Relaxed structures from a DFT study of gaseous CrOBr3; name: tribromooxochromium

They can include metastable forms and fragments. An ion may have rearranged or come apart. Learned potentials proposed many of the starting structures.

The neutral form of CrOBr3 (3 Br, 1 Cr and 1 O atoms, doublet), relaxed in ωB97X-D3(BJ):
5
pbc="F F F"
Cr 0.046 0.109 -0.173
O -0.171 1.394 -0.936
Br -1.132 0.356 1.745
Br 2.162 -0.187 0.516
Br -0.906 -1.673 -1.152

The cation of CrOBr3 (3 Br, 1 Cr and 1 O atoms, charge +1, singlet), relaxed in ωB97X-D3(BJ):
5
pbc="F F F"
Cr -0.01 0.093 -0.064
O -0.141 1.329 -0.898
Br -1.147 0.374 1.766
Br 2.092 -0.208 0.393
Br -0.793 -1.588 -1.196

The anion of CrOBr3 (3 Br, 1 Cr and 1 O atoms, charge -1, triplet), relaxed in ωB97X-D3(BJ):
5
pbc="F F F"
Cr -0.012 0.183 -0.146
O -0.093 1.381 -1.105
Br -1.213 0.555 1.863
Br 2.216 -0.32 0.489
Br -0.898 -1.798 -1.101
